Relaxed structures: ZrRhAl5

One point defect at a time was put into ZrRhAl5: Rh-on-Zr antisite; Rh vacancy; Rh interstitial. The perfect cell has 28 atoms. Its lattice was held, and the atoms relaxed.

ZrRhAl5 (P4/mmm), relaxed in r2SCAN+SOC:
{"group": "P4/mmm", "cell": {"a": 4.177, "c": 6.754}, "sites": [["Al", "1c", 0.5, 0.5, 0], ["Al", "4i", 0, 0.5, 0.2978], ["Rh", "1b", 0, 0, 0.5], ["Zr", "1a", 0, 0, 0]]}

A neutral Rh-on-Zr antisite in ZrRhAl5 (P4/mmm), 28-atom cell, relaxed in r2SCAN:
{"group": "Imm2", "cell": {"a": 8.353, "b": 13.513, "c": 8.353}, "sites": [["Al", "4c", 0.2455, 0, 0.25], ["Al", "4c", 0.2462, 0.5, 0.2544], ["Al", "4d", 0, 0.1468, 0.7546], ["Al", "4d", 0, 0.1486, 0.2549], ["Al", "4d", 0, 0.3466, 0.7505], ["Al", "4d", 0, 0.3544, 0.2508], ["Al", "8e", 0.2423, 0.3581, 0.0059], ["Al", "8e", 0.2486, 0.3489, 0.5022], ["Rh", "2b", 0, 0.5, 0.8998], ["Rh", "4d", 0, 0.247, 0.5044], ["Rh", "4d", 0, 0.2489, 0.0042], ["Zr", "2a", 0, 0, 0.0047], ["Zr", "2a", 0, 0, 0.5078], ["Zr", "2b", 0, 0.5, 0.5027]]}

A neutral Rh-on-Zr antisite in ZrRhAl5 (P4/mmm), 28-atom cell, relaxed in PBEsol:
{"group": "Imm2", "cell": {"a": 8.326, "b": 13.477, "c": 8.326}, "sites": [["Al", "4c", 0.2454, 0, 0.2496], ["Al", "4c", 0.2459, 0.5, 0.2544], ["Al", "4d", 0, 0.1463, 0.7546], ["Al", "4d", 0, 0.1483, 0.2547], ["Al", "4d", 0, 0.3467, 0.7504], ["Al", "4d", 0, 0.3548, 0.2507], ["Al", "8e", 0.2421, 0.3586, 0.0055], ["Al", "8e", 0.2484, 0.3492, 0.5023], ["Rh", "2b", 0, 0.5, 0.9027], ["Rh", "4d", 0, 0.2468, 0.5042], ["Rh", "4d", 0, 0.2486, 0.0041], ["Zr", "2a", 0, 0, 0.0047], ["Zr", "2a", 0, 0, 0.508], ["Zr", "2b", 0, 0.5, 0.5028]]}

A neutral Rh-on-Zr antisite in ZrRhAl5 (P4/mmm), 28-atom cell, relaxed in r2SCAN+SOC:
{"group": "Imm2", "cell": {"a": 8.355, "b": 13.509, "c": 8.355}, "sites": [["Al", "4c", 0.2455, 0, 0.2499], ["Al", "4c", 0.2462, 0.5, 0.2544], ["Al", "4d", 0, 0.1468, 0.7547], ["Al", "4d", 0, 0.1487, 0.2549], ["Al", "4d", 0, 0.3466, 0.7504], ["Al", "4d", 0, 0.3544, 0.2509], ["Al", "8e", 0.2423, 0.3582, 0.006], ["Al", "8e", 0.2485, 0.3488, 0.5022], ["Rh", "2b", 0, 0.5, 0.8997], ["Rh", "4d", 0, 0.2469, 0.5044], ["Rh", "4d", 0, 0.249, 0.0041], ["Zr", "2a", 0, 0, 0.0048], ["Zr", "2a", 0, 0, 0.5077], ["Zr", "2b", 0, 0.5, 0.5027]]}

A neutral Rh vacancy in ZrRhAl5 (P4/mmm), 28-atom cell, relaxed in r2SCAN:
{"group": "I4/mmm", "cell": {"a": 8.353, "c": 13.513}, "sites": [["Al", "8f", 0.25, 0.25, 0.25], ["Al", "16n", 0, 0.2415, 0.099], ["Al", "16n", 0, 0.2515, 0.3986], ["Rh", "2b", 0, 0, 0.5], ["Rh", "4c", 0, 0.5, 0], ["Zr", "4d", 0, 0.5, 0.25], ["Zr", "4e", 0, 0, 0.2513]]}

A neutral Rh vacancy in ZrRhAl5 (P4/mmm), 28-atom cell, relaxed in PBEsol:
{"group": "I4/mmm", "cell": {"a": 8.326, "c": 13.477}, "sites": [["Al", "8f", 0.25, 0.25, 0.25], ["Al", "16n", 0, 0.2413, 0.0992], ["Al", "16n", 0, 0.2517, 0.3982], ["Rh", "2b", 0, 0, 0.5], ["Rh", "4c", 0, 0.5, 0], ["Zr", "4d", 0, 0.5, 0.25], ["Zr", "4e", 0, 0, 0.2513]]}

A neutral Rh vacancy in ZrRhAl5 (P4/mmm), 28-atom cell, relaxed in r2SCAN+SOC:
{"group": "I4/mmm", "cell": {"a": 8.355, "c": 13.509}, "sites": [["Al", "8f", 0.25, 0.25, 0.25], ["Al", "16n", 0, 0.2416, 0.099], ["Al", "16n", 0, 0.2516, 0.3986], ["Rh", "2b", 0, 0, 0.5], ["Rh", "4c", 0, 0.5, 0], ["Zr", "4d", 0, 0.5, 0.25], ["Zr", "4e", 0, 0, 0.2513]]}

A neutral Rh interstitial in ZrRhAl5 (P4/mmm), 28-atom cell, relaxed in r2SCAN:
{"group": "I4/mmm", "cell": {"a": 8.353, "c": 13.513}, "sites": [["Al", "4d", 0, 0.5, 0.25], ["Al", "4e", 0, 0, 0.2495], ["Al", "16n", 0, 0.2497, 0.1003], ["Al", "16n", 0, 0.254, 0.3959], ["Rh", "2b", 0, 0, 0.5], ["Rh", "8h", 0.2486, 0.2486, 0.5], ["Zr", "8f", 0.25, 0.25, 0.25]]}

A neutral Rh interstitial in ZrRhAl5 (P4/mmm), 28-atom cell, relaxed in PBEsol:
{"group": "I4/mmm", "cell": {"a": 8.326, "c": 13.477}, "sites": [["Al", "4d", 0, 0.5, 0.25], ["Al", "4e", 0, 0, 0.2498], ["Al", "16n", 0, 0.2492, 0.1005], ["Al", "16n", 0, 0.2553, 0.3957], ["Rh", "2b", 0, 0, 0.5], ["Rh", "8h", 0.2482, 0.2482, 0.5], ["Zr", "8f", 0.25, 0.25, 0.25]]}

A neutral Rh interstitial in ZrRhAl5 (P4/mmm), 28-atom cell, relaxed in r2SCAN+SOC:
{"group": "I4/mmm", "cell": {"a": 8.355, "c": 13.509}, "sites": [["Al", "4d", 0, 0.5, 0.25], ["Al", "4e", 0, 0, 0.2495], ["Al", "16n", 0, 0.2495, 0.1003], ["Al", "16n", 0, 0.2539, 0.3959], ["Rh", "2b", 0, 0, 0.5], ["Rh", "8h", 0.2486, 0.2486, 0.5], ["Zr", "8f", 0.25, 0.25, 0.25]]}
